Relaxed structures from a DFT study of an O vacancy holding one H in amorphous In-Ga-Zn oxide (In:Ga:Zn = 2:1:2)

They can include metastable forms and reference structures, such as a clean host or a free molecule. Learned potentials proposed many of the starting structures, and made any amorphous part.

A periodic cell (Ga14HIn28O90Zn28, charge +1), relaxed in r2SCAN:
161
Lattice="12.712 0 0 0 12.712 0 0 0 12.712" pbc="T T T"
O 2.399 2.536 0.045
In 8.925 5.606 0.334
O 7.907 7.439 0.326
In 0.471 11.883 0.282
O 7.859 1.925 0.588
O 9.946 3.544 0.735
O 0.357 5.558 0.683
O 10.251 0.473 0.78
Zn 11.812 3.835 0.763
Zn 3.601 6.331 0.776
O 7.365 11.707 0.828
In 1.267 8.799 0.887
O 9.645 9.754 0.891
O 5.141 2.058 1.012
Zn 6.171 8.231 1.175
O 5.371 6.479 1.364
Zn 3.631 11.23 1.511
O 2.736 4.745 1.61
O 10.42 6.597 1.555
Ga 10.686 8.432 1.584
O 0.142 0.603 1.736
Zn 6.451 0.623 1.653
O 7.364 4.534 1.695
O 1.764 10.783 1.762
O 4.529 9.509 1.916
Zn 3.751 3.098 1.987
Zn 8.314 10.45 2.128
In 8.688 2.957 2.391
O 12.604 3.451 2.542
O 1.813 7.438 2.454
O 12.235 9.108 2.482
In 11.057 0.146 2.669
Ga 0.961 1.927 2.742
O 6.966 9.249 2.741
O 4.948 12.148 2.669
In 1.065 5.317 2.788
Ga 6.096 5.544 2.751
O 2.727 1.77 2.907
O 9.516 11.543 3.199
O 7.216 1.618 3.299
O 5.084 3.998 3.341
In 3.513 8.351 3.368
Ga 5.691 10.543 3.401
Zn 10.465 6.261 3.528
O 9.85 8.436 3.535
O 9.667 4.393 3.642
Zn 1.34 10.762 3.633
O 9.942 1.569 3.732
Ga 0.302 8.035 3.787
Zn 3.661 0.395 3.923
O 12.382 6.345 3.916
O 4.604 6.724 4.006
Zn 8.005 8.169 4.017
O 7.242 6.289 4.063
O 12.225 11.598 4.121
Ga 5.923 2.581 4.257
O 2.052 4.517 4.446
In 8.377 0.176 4.538
O 0.191 1.669 4.471
O 1.724 9.011 4.535
In 10.672 10.155 4.454
In 11.108 3.124 4.559
Zn 3.819 5.026 4.606
O 4.519 9.748 4.589
O 6.914 11.379 4.576
O 2.229 12.083 4.785
O 4.818 1.407 5.077
Ga 0.592 0.04 5.24
In 8.348 4.978 5.373
O 6.822 3.515 5.54
O 11.986 8.706 5.545
Zn 1.442 3.287 5.636
O 10.124 6.175 5.657
In 5.836 7.078 5.72
O 7.371 8.595 5.843
O 9.532 11.258 5.875
O 9.55 3.431 6.238
O 12.255 3.647 6.202
O 4.54 5.364 6.38
Zn 1.079 8.73 6.428
O 7.692 0.595 6.523
Ga 10.834 7.621 6.544
In 3.983 10.096 6.506
In 7.45 10.673 6.49
Zn 5.712 0.62 6.585
O 12.556 12.591 6.897
O 1.727 2.103 7.069
O 7.318 5.969 7.06
O 4.664 8.181 7.072
Zn 10.548 12.264 7.111
H 9.74 8.531 7.211
O 5.459 11.42 7.21
In 5.816 3.993 7.305
O 2.096 10.154 7.298
Zn 8.633 2.12 7.37
In 10.75 4.723 7.367
O 1.67 7.368 7.64
Zn 7.901 7.827 7.696
In 12.434 2.107 7.788
O 4.853 2.083 7.866
O 10.41 1.363 7.976
In 3.701 6.55 7.982
O 11.526 6.645 7.987
Ga 3.073 1.654 8.22
O 8.037 9.776 8.283
In 1.032 11.715 8.445
O 2.941 12.565 8.485
O 7.362 3.072 8.579
O 2.563 4.929 8.707
In 0.669 5.803 8.697
O 12.228 3.969 8.881
O 10.536 11.434 8.863
Zn 2.187 8.995 9.024
Zn 4.615 11.659 9.032
O 9.638 4.954 9.123
O 5.425 5.132 9.113
Ga 9.531 10.014 9.322
O 0.502 9.958 9.424
O 0.106 0.8 9.489
Zn 6.129 1.891 9.493
In 7.584 5.093 9.524
O 8.138 7.235 9.628
Zn 10.241 6.85 9.718
O 3.431 7.624 9.788
O 5.873 0.056 9.992
In 10.723 0.483 9.964
O 2.828 2.284 9.964
O 3.683 10.244 9.966
In 3.878 4.131 10.145
O 10.62 8.778 10.166
Zn 7.457 12.011 10.448
Zn 10.957 4.068 10.455
O 0.412 6.672 10.599
O 8.444 10.401 10.894
In 1.035 1.922 11.026
Ga 12.182 9.664 10.976
O 8.929 0.333 11.104
O 10.664 2.272 11.057
O 5.259 2.74 11.08
Zn 2.228 6.861 11.071
Zn 4.256 8.735 11.145
Zn 2.701 11.192 11.239
In 7.805 8.427 11.301
O 10.553 5.793 11.495
O 7.673 4.663 11.565
O 1.845 0.133 11.743
O 3.066 5.206 11.724
O 11.529 11.368 11.661
O 0.184 3.615 11.802
O 5.92 9.141 11.987
O 1.161 10.132 11.967
In 3.934 1.296 12.088
Ga 12.089 6.542 12.152
Ga 9.506 1.839 12.43
In 9.529 11.483 12.497
O 4.241 11.922 12.459
O 2.935 7.931 12.565
O 12.045 8.348 12.599
Zn 5.892 10.948 12.625
In 6.494 3.406 12.706
Ga 1.76 4.292 12.7

A periodic cell (Ga14HIn28O90Zn28, charge +1), relaxed in HSE06:
161
Lattice="12.712 0 0 0 12.712 0 0 0 12.712" pbc="T T T"
O 2.415 2.538 0.019
In 8.926 5.613 0.326
O 7.892 7.429 0.296
In 0.479 11.871 0.285
O 7.867 1.925 0.589
O 9.946 3.538 0.741
Zn 11.817 3.826 0.746
O 0.359 5.553 0.662
O 10.248 0.454 0.781
Zn 3.599 6.331 0.778
O 7.362 11.714 0.828
In 1.268 8.789 0.878
O 9.657 9.767 0.908
O 5.155 2.081 1.037
Zn 6.169 8.23 1.183
O 5.358 6.488 1.409
Zn 3.63 11.216 1.524
O 2.73 4.74 1.599
O 10.381 6.609 1.57
Ga 10.674 8.435 1.609
Zn 6.454 0.622 1.672
O 7.366 4.528 1.688
O 0.127 0.562 1.754
O 1.76 10.77 1.754
O 4.522 9.5 1.934
Zn 3.75 3.112 2.023
Zn 8.311 10.469 2.124
In 8.688 2.96 2.383
O 1.826 7.436 2.446
O 12.638 3.446 2.5
O 12.246 9.087 2.459
In 11.035 0.136 2.668
Ga 0.944 1.91 2.727
O 6.963 9.264 2.743
O 4.947 12.139 2.679
In 1.069 5.306 2.775
Ga 6.11 5.527 2.752
O 2.71 1.761 2.884
O 9.502 11.552 3.224
O 7.226 1.633 3.309
O 5.09 4.007 3.363
In 3.508 8.353 3.38
Ga 5.685 10.541 3.416
Zn 10.476 6.226 3.523
O 9.845 8.467 3.543
Zn 1.318 10.763 3.624
O 9.934 1.557 3.732
O 9.659 4.365 3.656
Ga 0.303 8.029 3.767
Zn 3.651 0.405 3.926
O 12.392 6.341 3.889
Zn 7.997 8.171 4.014
O 7.237 6.283 4.064
O 4.585 6.749 4.056
O 12.195 11.592 4.123
Ga 5.933 2.588 4.272
O 2.055 4.514 4.433
In 8.364 0.173 4.542
O 0.166 1.675 4.46
O 1.712 9.007 4.517
In 10.654 10.162 4.479
In 11.057 3.093 4.6
Zn 3.814 5.044 4.631
O 4.491 9.768 4.593
O 6.913 11.374 4.593
O 2.191 12.105 4.752
O 4.832 1.402 5.068
Ga 0.562 0.043 5.224
In 8.34 4.985 5.38
O 11.983 8.703 5.535
Zn 1.397 3.278 5.599
O 6.814 3.533 5.554
O 10.12 6.166 5.645
In 5.838 7.062 5.733
O 7.354 8.591 5.841
O 9.528 11.252 5.895
O 12.226 3.631 6.2
O 9.537 3.45 6.254
O 4.539 5.36 6.411
Zn 1.088 8.742 6.412
O 7.702 0.616 6.506
Ga 10.839 7.611 6.524
In 4.018 10.068 6.523
In 7.458 10.651 6.487
Zn 5.722 0.607 6.576
O 12.563 12.587 6.894
O 7.311 5.976 7.047
O 1.718 2.122 7.062
O 4.68 8.166 7.084
Zn 10.557 12.261 7.128
H 9.74 8.525 7.19
O 5.473 11.403 7.208
In 5.822 3.998 7.321
O 2.125 10.157 7.286
Zn 8.631 2.126 7.381
In 10.745 4.727 7.372
O 1.665 7.368 7.623
Zn 7.891 7.822 7.702
In 12.445 2.122 7.799
O 4.855 2.088 7.855
O 10.426 1.376 7.972
In 3.681 6.561 7.977
O 11.528 6.635 7.965
Ga 3.072 1.671 8.197
O 8.056 9.77 8.277
In 1.055 11.73 8.421
O 2.943 12.585 8.476
O 7.36 3.074 8.593
O 2.563 4.966 8.738
In 0.667 5.814 8.686
O 12.223 3.986 8.864
O 10.5 11.461 8.886
Zn 2.194 9.018 9.016
Zn 4.621 11.674 9.031
O 9.631 4.966 9.119
O 5.443 5.104 9.137
Ga 9.544 10.005 9.326
O 0.523 10.004 9.425
O 0.108 0.816 9.488
Zn 6.106 1.893 9.498
In 7.589 5.078 9.547
O 8.127 7.228 9.64
Zn 10.238 6.857 9.72
O 3.428 7.643 9.772
O 2.821 2.315 9.925
O 5.918 0.041 9.962
In 10.729 0.513 9.953
O 3.686 10.266 9.974
In 3.881 4.129 10.148
O 10.659 8.783 10.134
Zn 10.958 4.072 10.448
Zn 7.506 12.006 10.413
O 0.429 6.66 10.583
O 8.452 10.373 10.896
In 1.074 1.919 11.013
Ga 12.204 9.67 10.974
O 8.962 0.31 11.111
O 10.632 2.283 11.051
O 5.247 2.722 11.102
Zn 2.251 6.838 11.052
Zn 4.237 8.747 11.145
Zn 2.699 11.206 11.248
In 7.763 8.423 11.288
O 10.562 5.796 11.5
O 7.672 4.658 11.578
O 3.076 5.192 11.724
O 11.547 11.349 11.685
O 1.833 0.138 11.758
O 0.199 3.587 11.796
O 5.908 9.146 11.989
O 1.174 10.127 11.971
In 3.951 1.303 12.148
Ga 12.108 6.546 12.13
Ga 9.513 1.824 12.44
In 9.553 11.464 12.483
O 4.243 11.942 12.476
O 2.927 7.92 12.555
O 12.065 8.341 12.581
Zn 5.889 10.951 12.636
In 6.509 3.39 12.705
Ga 1.762 4.286 12.693

A periodic cell (Ga14HIn28O90Zn28, net moment 1 μB), relaxed in r2SCAN:
161
Lattice="12.712 0 0 0 12.712 0 0 0 12.712" pbc="T T T"
Ga 1.766 4.292 0.04
O 2.372 2.526 0.1
O 12.146 8.344 0.068
In 8.904 5.651 0.344
O 7.9 7.471 0.322
In 0.55 11.87 0.348
O 7.854 1.969 0.529
O 10.212 0.505 0.732
O 9.935 3.588 0.716
O 0.367 5.548 0.742
Zn 11.8 3.835 0.792
Zn 3.67 6.284 0.808
In 1.414 8.801 0.938
O 9.685 9.797 0.94
O 7.336 11.773 0.908
O 5.152 2.124 1.063
Zn 6.116 8.322 1.158
Zn 3.791 11.156 1.358
O 5.393 6.531 1.457
O 10.43 6.628 1.578
O 0.139 0.639 1.74
Zn 6.424 0.615 1.661
O 7.369 4.563 1.709
O 2.736 4.755 1.663
Ga 10.658 8.467 1.685
O 1.84 10.788 1.767
O 4.472 9.448 1.985
Zn 3.771 3.133 2.072
Zn 8.263 10.479 2.092
In 8.7 2.975 2.361
O 1.786 7.464 2.547
In 11.029 0.151 2.603
O 12.589 3.464 2.579
O 12.16 9.195 2.647
O 4.899 12.146 2.664
Ga 0.958 1.946 2.764
In 1.054 5.332 2.839
Ga 6.133 5.578 2.811
O 6.948 9.261 2.781
O 2.722 1.789 2.933
O 9.515 11.556 3.174
O 7.23 1.641 3.28
O 5.105 4.039 3.39
Ga 5.663 10.558 3.396
In 3.521 8.332 3.488
Zn 10.429 6.28 3.562
O 9.796 8.412 3.606
Zn 1.361 10.774 3.639
O 9.966 1.592 3.706
O 9.657 4.406 3.671
Ga 0.284 8.052 3.843
Zn 3.651 0.376 3.916
O 12.355 6.359 3.954
O 7.258 6.304 4.145
O 4.637 6.742 4.136
Zn 7.948 8.221 4.109
O 12.238 11.653 4.104
Ga 5.934 2.582 4.254
In 10.69 10.179 4.405
In 8.4 0.197 4.507
O 0.239 1.718 4.522
O 2.059 4.536 4.487
O 6.909 11.422 4.528
In 11.111 3.14 4.579
O 1.706 9.033 4.611
O 4.517 9.788 4.632
Zn 3.831 5.042 4.671
O 2.227 12.084 4.821
O 4.788 1.44 5.057
Ga 0.584 0.055 5.242
In 8.332 4.944 5.42
Zn 1.446 3.261 5.641
O 6.835 3.445 5.575
O 11.938 8.715 5.578
O 10.091 6.184 5.726
O 9.542 11.303 5.829
In 5.885 7.04 5.881
O 7.366 8.623 5.992
O 12.259 3.682 6.226
O 9.568 3.421 6.27
O 7.669 0.593 6.506
O 4.507 5.327 6.464
Zn 1.008 8.766 6.483
In 3.933 10.114 6.532
In 7.371 10.828 6.466
Zn 5.667 0.689 6.588
Ga 10.78 7.649 6.579
O 12.57 12.624 6.916
O 1.748 2.119 7.123
O 7.264 5.793 7.127
O 4.595 8.183 7.103
O 5.333 11.517 7.15
Zn 10.534 12.282 7.099
H 9.678 8.579 7.291
Zn 8.614 2.117 7.389
In 5.837 3.967 7.352
In 10.735 4.754 7.397
O 2.044 10.19 7.355
O 1.622 7.426 7.722
In 12.439 2.149 7.803
O 4.879 2.071 7.934
Zn 7.947 8.306 7.901
O 10.42 1.371 7.967
In 3.67 6.545 8.034
O 11.494 6.7 8.04
Ga 3.098 1.681 8.279
O 7.745 10.201 8.36
In 1.104 11.817 8.45
O 7.371 3.032 8.642
O 3.002 12.599 8.613
O 2.525 4.966 8.807
In 0.635 5.841 8.772
Ga 11.239 9.765 8.755
O 12.206 4.007 8.906
O 10.469 11.422 8.858
Zn 2.188 9.027 9.044
Zn 4.742 11.668 9.067
O 9.631 5 9.162
O 5.4 5.153 9.158
O 0.339 10.066 9.447
O 0.122 0.829 9.515
In 7.568 5.162 9.466
Zn 6.264 1.719 9.577
O 8.155 7.343 9.59
Zn 7.933 11.613 9.669
Zn 10.223 6.892 9.781
O 3.397 7.641 9.831
In 10.742 0.507 9.94
O 3.668 10.247 9.919
O 2.804 2.319 10.007
O 6.19 12.553 9.972
In 3.909 4.107 10.176
O 10.834 8.763 10.271
Zn 10.935 4.113 10.489
O 0.427 6.683 10.692
O 8.956 0.281 10.955
O 10.663 2.31 11.04
In 1.036 1.928 11.083
O 5.285 2.663 11.082
Zn 2.261 6.808 11.119
Zn 4.263 8.746 11.151
O 8.069 10.485 11.244
Zn 2.799 11.265 11.215
In 7.779 8.485 11.303
Ga 12.233 9.628 11.281
O 7.631 4.75 11.54
O 10.56 5.842 11.536
O 1.877 0.134 11.784
O 0.188 3.631 11.839
O 3.114 5.162 11.783
O 11.581 11.321 11.844
O 5.856 9.166 12.027
O 1.277 10.095 11.959
Zn 6.258 11.181 12.074
In 3.945 1.322 12.172
Ga 12.093 6.555 12.245
Ga 9.471 1.834 12.356
O 4.388 11.959 12.364
In 9.455 11.504 12.454
O 2.979 7.867 12.61
In 6.499 3.446 12.685

A periodic cell (Ga14HIn28O90Zn28, net moment 1 μB), relaxed in HSE06:
161
Lattice="12.712 0 0 0 12.712 0 0 0 12.712" pbc="T T T"
Ga 1.772 4.269 0.031
O 2.421 2.519 0.059
O 12.184 8.326 0.078
In 8.914 5.646 0.334
O 7.877 7.435 0.313
In 0.564 11.857 0.36
O 7.87 1.963 0.526
O 10.217 0.478 0.722
O 9.939 3.577 0.721
O 0.368 5.527 0.72
Zn 11.807 3.821 0.78
Zn 3.674 6.264 0.802
In 1.447 8.784 0.926
O 9.664 9.777 0.936
O 7.333 11.779 0.928
O 5.177 2.138 1.077
Zn 6.091 8.308 1.185
Zn 3.781 11.149 1.388
O 5.375 6.523 1.506
O 10.399 6.632 1.587
Zn 6.427 0.613 1.691
O 7.378 4.548 1.697
O 2.724 4.741 1.651
Ga 10.634 8.464 1.71
O 0.132 0.611 1.755
O 1.827 10.768 1.768
O 4.447 9.434 2.007
Zn 3.775 3.138 2.087
Zn 8.259 10.482 2.094
In 8.706 2.973 2.354
O 1.781 7.47 2.54
In 11.017 0.143 2.596
O 12.607 3.462 2.557
O 12.121 9.198 2.666
O 4.898 12.138 2.678
Ga 0.942 1.938 2.758
In 1.052 5.328 2.822
Ga 6.161 5.549 2.804
O 6.931 9.273 2.788
O 2.706 1.788 2.908
O 9.514 11.558 3.178
O 7.245 1.654 3.289
O 5.112 4.045 3.403
Ga 5.653 10.556 3.42
In 3.501 8.34 3.513
Zn 10.427 6.259 3.56
O 9.769 8.426 3.618
Zn 1.333 10.771 3.639
O 9.965 1.583 3.699
O 9.644 4.385 3.68
Ga 0.267 8.049 3.83
Zn 3.639 0.39 3.913
O 12.354 6.355 3.923
O 7.245 6.295 4.148
Zn 7.922 8.224 4.121
O 12.212 11.658 4.108
O 4.609 6.782 4.197
Ga 5.945 2.59 4.262
In 10.682 10.175 4.403
In 8.402 0.188 4.502
O 0.216 1.731 4.51
O 2.06 4.551 4.471
O 6.915 11.417 4.538
In 11.072 3.123 4.6
O 1.682 9.027 4.599
O 4.477 9.82 4.639
Zn 3.829 5.066 4.684
O 2.194 12.109 4.782
O 4.8 1.438 5.038
Ga 0.564 0.068 5.221
In 8.321 4.953 5.429
Zn 1.407 3.281 5.612
O 6.828 3.461 5.582
O 11.928 8.705 5.566
O 10.084 6.178 5.723
O 9.55 11.309 5.822
In 5.88 7.036 5.903
O 7.339 8.63 6.005
O 12.23 3.676 6.218
O 9.557 3.441 6.275
O 7.674 0.602 6.481
O 4.494 5.326 6.491
Zn 1.004 8.78 6.478
In 7.386 10.837 6.466
Zn 5.67 0.684 6.572
Ga 10.775 7.646 6.568
In 3.964 10.093 6.557
O 12.593 12.643 6.905
O 1.739 2.161 7.112
O 7.248 5.795 7.12
O 4.604 8.177 7.125
O 5.342 11.51 7.149
Zn 10.565 12.263 7.096
H 9.672 8.579 7.27
O 2.066 10.197 7.342
Zn 8.607 2.122 7.378
In 5.839 3.981 7.357
In 10.725 4.764 7.394
O 1.613 7.422 7.706
In 12.447 2.167 7.803
O 10.43 1.379 7.94
O 4.876 2.082 7.907
Zn 7.949 8.341 7.922
In 3.64 6.557 8.024
O 11.49 6.696 8.024
Ga 3.094 1.699 8.244
O 7.787 10.243 8.351
In 1.103 11.829 8.43
O 7.37 3.044 8.634
O 2.985 12.621 8.588
Ga 11.329 9.762 8.749
O 2.519 5.005 8.843
In 0.625 5.854 8.764
O 12.191 4.025 8.886
O 10.6 11.434 8.855
Zn 2.197 9.05 9.04
O 9.617 5.025 9.15
Zn 4.728 11.698 9.059
O 5.414 5.128 9.176
O 0.121 0.856 9.508
In 7.566 5.161 9.477
O 0.406 10.093 9.469
Zn 6.239 1.748 9.564
O 8.144 7.358 9.61
Zn 7.887 11.616 9.709
Zn 10.22 6.911 9.781
O 3.397 7.659 9.812
In 10.736 0.541 9.901
O 3.684 10.269 9.926
O 2.808 2.345 9.959
O 6.176 12.587 9.951
In 3.91 4.107 10.176
O 10.901 8.764 10.258
Zn 10.91 4.119 10.469
O 0.445 6.667 10.684
O 8.994 0.231 10.946
O 10.605 2.322 11.013
In 1.088 1.914 11.061
O 5.279 2.662 11.099
Zn 2.288 6.781 11.093
Zn 4.252 8.753 11.148
Zn 2.8 11.268 11.227
In 7.752 8.473 11.326
Ga 12.267 9.615 11.302
O 8.055 10.465 11.269
O 7.64 4.738 11.541
O 10.572 5.846 11.536
O 1.862 0.125 11.79
O 0.208 3.575 11.848
O 3.121 5.145 11.782
O 11.607 11.271 11.908
O 5.844 9.147 12.046
O 1.307 10.083 11.972
Zn 6.252 11.143 12.142
In 3.989 1.316 12.21
Ga 12.115 6.552 12.229
Ga 9.482 1.813 12.363
In 9.488 11.47 12.437
O 4.384 11.964 12.391
O 2.989 7.844 12.596
In 6.525 3.427 12.676

A periodic cell (Ga14HIn28O90Zn28, charge -1), relaxed in r2SCAN:
161
Lattice="12.712 0 0 0 12.712 0 0 0 12.712" pbc="T T T"
In 6.526 3.451 -0.001
In 8.935 5.68 0.364
O 7.964 7.539 0.369
In 0.555 11.96 0.426
O 7.877 1.971 0.555
O 0.345 5.578 0.678
O 10.211 0.533 0.787
O 9.942 3.615 0.752
Zn 11.812 3.853 0.789
Zn 3.497 6.466 0.887
In 1.266 8.802 1.017
O 7.46 11.751 1.031
O 5.198 2.089 1.056
O 9.877 9.966 1.08
Zn 6.164 8.283 1.203
O 5.311 6.532 1.449
Zn 3.772 11.173 1.367
O 2.686 4.631 1.603
O 10.433 6.619 1.589
Ga 10.733 8.451 1.594
Zn 6.434 0.583 1.676
O 7.357 4.57 1.725
O 0.097 0.674 1.803
O 1.891 10.817 1.862
Zn 3.817 3.119 1.976
O 4.58 9.506 2.015
Zn 8.358 10.432 2.212
O 2.116 7.285 2.3
In 8.707 2.984 2.383
O 12.366 8.96 2.526
O 12.553 3.505 2.624
In 11.001 0.134 2.66
O 2.681 1.742 2.716
O 4.944 12.159 2.699
Ga 0.918 2.002 2.816
In 1.069 5.382 2.772
Ga 6.082 5.567 2.778
O 6.97 9.266 2.841
O 7.223 1.649 3.294
O 9.515 11.578 3.349
O 5.068 4.02 3.374
In 3.574 8.379 3.42
O 9.817 8.449 3.51
Ga 5.663 10.57 3.476
Zn 10.407 6.372 3.614
O 9.955 1.625 3.72
O 9.675 4.467 3.659
Zn 1.328 10.677 3.682
Zn 3.654 0.453 3.771
O 12.352 6.293 3.957
O 7.198 6.291 4.113
O 4.595 6.755 4.147
Ga 0.129 8.029 4.076
Zn 7.984 8.133 4.051
O 12.252 11.554 4.114
Ga 5.901 2.571 4.246
O 2.078 4.496 4.385
O 0.194 1.686 4.519
O 1.756 8.86 4.509
In 8.348 0.222 4.557
In 11.128 3.18 4.562
In 10.594 10.142 4.58
O 6.918 11.397 4.631
Zn 3.821 5.036 4.681
O 4.394 9.944 4.722
O 2.238 12.111 4.833
O 4.801 1.364 5.048
Ga 0.527 0.043 5.254
In 8.313 4.903 5.34
O 6.813 3.468 5.537
O 11.823 8.684 5.465
Zn 1.41 3.435 5.692
O 9.767 6.336 5.898
In 5.795 7.065 5.865
O 7.404 8.546 5.96
O 9.475 11.192 6.009
O 9.617 3.467 6.243
O 12.25 3.749 6.222
Zn 2.456 8.287 6.294
In 3.62 11.17 6.272
O 7.809 0.749 6.515
O 4.49 5.236 6.481
Zn 5.849 0.696 6.592
In 7.381 10.617 6.551
O 12.457 12.579 6.873
O 1.709 2.173 7.031
O 4.257 7.97 6.968
O 7.209 5.889 7.111
Zn 8.596 7.402 7.137
Zn 10.34 12.424 7.142
O 1.182 7.177 7.248
Ga 12.274 8.202 7.244
O 2.144 10.022 7.193
O 5.542 11.498 7.172
In 5.858 3.954 7.341
In 10.747 4.957 7.281
Zn 8.716 2.243 7.456
H 9.67 8.675 7.668
O 4.958 2.072 7.801
In 12.442 2.128 7.844
In 0.037 10.676 7.846
O 3.194 12.482 7.916
Ga 3.144 1.578 7.999
O 10.41 1.389 8.081
O 11.481 6.783 8.197
In 3.925 6.378 8.271
O 8.063 10.573 8.547
O 7.402 3.139 8.626
In 0.645 5.75 8.785
O 10.805 11.36 8.779
O 12.161 4.017 8.885
O 2.55 4.973 8.931
Zn 2.563 9.334 8.931
Ga 9.732 9.841 8.863
O 9.582 5.011 9.046
Zn 4.699 11.782 9.021
O 5.366 5.077 9.244
Zn 6.239 1.862 9.49
In 7.555 5.203 9.534
O 0.118 0.948 9.556
O 8.171 7.303 9.617
O 2.944 2.115 9.741
O 3.407 7.81 9.736
O 0.76 10.158 9.736
Zn 10.193 6.937 9.785
Zn 7.698 11.892 9.925
O 6.004 0.059 10.002
In 10.876 0.421 10.075
O 3.693 10.504 10.085
O 10.58 8.943 10.265
In 3.816 3.97 10.367
Zn 10.769 4.085 10.35
O 0.434 6.698 10.637
Zn 2.077 11.264 10.78
O 8.979 0.287 10.967
In 1.229 1.915 10.971
O 10.616 2.343 11.049
O 5.396 2.697 11.07
Zn 2.249 7.005 11.05
Ga 12.122 9.763 11.133
In 7.727 8.441 11.273
Zn 4.131 9.005 11.294
O 8.022 10.482 11.308
O 10.545 5.817 11.477
O 7.664 4.771 11.585
O 11.517 11.521 11.686
O 3.079 5.395 11.767
O 1.97 0.151 11.863
O 0.311 3.433 12.024
In 4.166 1.166 12.062
O 5.849 9.071 12.066
O 2.845 2.78 12.23
Ga 12.081 6.561 12.157
O 1.02 10.192 12.182
Zn 6.294 11.005 12.346
Ga 9.505 1.885 12.405
O 2.893 8.093 12.544
In 9.429 11.541 12.503
O 4.613 11.945 12.532
O 11.994 8.351 12.637
Ga 1.815 4.341 12.678

A periodic cell (Ga14HIn28O90Zn28, charge -1), relaxed in HSE06:
161
Lattice="12.712 0 0 0 12.712 0 0 0 12.712" pbc="T T T"
In 8.938 5.68 0.35
O 7.938 7.509 0.362
In 0.55 11.953 0.421
O 7.891 1.97 0.555
O 0.342 5.566 0.672
O 10.219 0.522 0.786
O 9.947 3.607 0.759
Zn 11.819 3.851 0.798
Zn 3.489 6.46 0.896
In 1.27 8.798 1.011
O 7.47 11.761 1.023
O 5.208 2.115 1.075
O 9.868 9.956 1.063
Zn 6.148 8.279 1.211
Zn 3.775 11.172 1.38
O 5.295 6.534 1.488
O 2.677 4.625 1.601
O 10.407 6.629 1.588
Ga 10.735 8.454 1.595
Zn 6.438 0.581 1.694
O 7.361 4.558 1.711
O 0.091 0.64 1.817
O 1.884 10.813 1.853
Zn 3.814 3.129 2.021
O 4.564 9.502 2.034
Zn 8.362 10.443 2.204
O 2.112 7.29 2.303
In 8.71 2.985 2.377
O 12.371 8.956 2.51
O 12.564 3.495 2.629
In 10.991 0.133 2.661
O 2.668 1.739 2.719
O 4.946 12.157 2.71
Ga 0.903 1.98 2.816
In 1.076 5.375 2.772
Ga 6.103 5.547 2.768
O 6.963 9.284 2.829
O 7.236 1.66 3.301
O 5.079 4.027 3.391
In 3.566 8.381 3.428
O 9.518 11.584 3.355
O 9.81 8.47 3.507
Ga 5.657 10.569 3.488
Zn 10.413 6.362 3.603
O 9.955 1.621 3.715
O 9.666 4.45 3.661
Zn 1.323 10.679 3.675
Zn 3.651 0.46 3.781
O 12.361 6.3 3.927
Zn 7.97 8.137 4.027
O 7.193 6.287 4.103
Ga 0.131 8.034 4.061
O 12.242 11.547 4.115
O 4.574 6.785 4.194
Ga 5.918 2.577 4.256
O 2.086 4.506 4.387
O 0.185 1.671 4.521
O 1.753 8.858 4.508
In 8.342 0.216 4.554
In 11.1 3.167 4.571
In 10.588 10.143 4.585
O 6.927 11.39 4.632
Zn 3.825 5.054 4.703
O 4.38 9.957 4.725
O 2.232 12.108 4.837
O 4.815 1.37 5.039
Ga 0.519 0.028 5.255
In 8.308 4.911 5.335
O 11.815 8.678 5.444
O 6.814 3.485 5.543
Zn 1.376 3.429 5.666
O 9.773 6.324 5.875
In 5.791 7.073 5.878
O 7.392 8.554 5.942
O 9.477 11.189 6.006
O 9.606 3.485 6.245
O 12.225 3.741 6.21
Zn 2.451 8.285 6.307
In 3.614 11.168 6.275
O 7.807 0.762 6.492
O 4.501 5.233 6.505
In 7.384 10.615 6.547
Zn 5.844 0.692 6.594
O 12.473 12.54 6.877
O 1.693 2.185 7.028
O 4.256 7.956 6.985
O 7.208 5.91 7.093
Zn 8.603 7.41 7.082
Zn 10.375 12.409 7.14
O 1.16 7.173 7.233
Ga 12.258 8.197 7.224
O 2.158 10.022 7.204
O 5.542 11.486 7.153
In 5.871 3.962 7.346
In 10.737 4.963 7.277
Zn 8.716 2.245 7.448
H 9.683 8.665 7.672
O 4.953 2.09 7.794
In 12.443 2.15 7.851
In 0.036 10.649 7.854
O 3.221 12.504 7.896
Ga 3.138 1.596 7.985
O 10.426 1.392 8.061
O 11.472 6.781 8.183
In 3.949 6.378 8.288
O 8.081 10.563 8.529
O 7.397 3.148 8.627
In 0.642 5.766 8.773
O 10.812 11.365 8.789
O 12.157 4.042 8.861
Zn 2.573 9.341 8.944
Ga 9.745 9.845 8.866
O 2.551 5.019 8.955
O 9.572 5.022 9.035
Zn 4.708 11.782 9.012
O 5.375 5.075 9.254
Zn 6.214 1.873 9.491
O 0.101 0.988 9.562
In 7.559 5.202 9.551
O 2.916 2.16 9.711
O 8.155 7.291 9.673
O 3.42 7.811 9.741
O 0.763 10.164 9.741
Zn 10.183 6.943 9.782
Zn 7.718 11.879 9.915
O 6.035 0.053 9.963
In 10.875 0.435 10.063
O 3.699 10.512 10.094
Zn 10.762 4.091 10.336
O 10.596 8.947 10.258
In 3.814 3.97 10.362
O 0.446 6.681 10.632
Zn 2.081 11.259 10.791
O 9.006 0.264 10.963
In 1.242 1.91 10.969
O 10.588 2.349 11.034
Zn 2.269 6.974 11.041
O 5.38 2.692 11.086
Ga 12.129 9.766 11.135
In 7.715 8.447 11.298
Zn 4.135 8.99 11.292
O 8.028 10.474 11.309
O 10.553 5.817 11.478
O 7.67 4.752 11.589
O 11.529 11.517 11.698
O 3.084 5.368 11.774
O 1.95 0.151 11.864
O 0.323 3.404 12.039
In 4.167 1.189 12.123
Ga 12.094 6.558 12.147
O 5.847 9.086 12.077
O 2.843 2.765 12.223
O 1.019 10.187 12.188
Zn 6.298 11.02 12.348
Ga 9.522 1.88 12.415
O 2.883 8.078 12.541
In 9.441 11.535 12.494
O 12.006 8.341 12.634
O 4.617 11.977 12.55
In 6.545 3.432 12.705
Ga 1.814 4.325 12.682
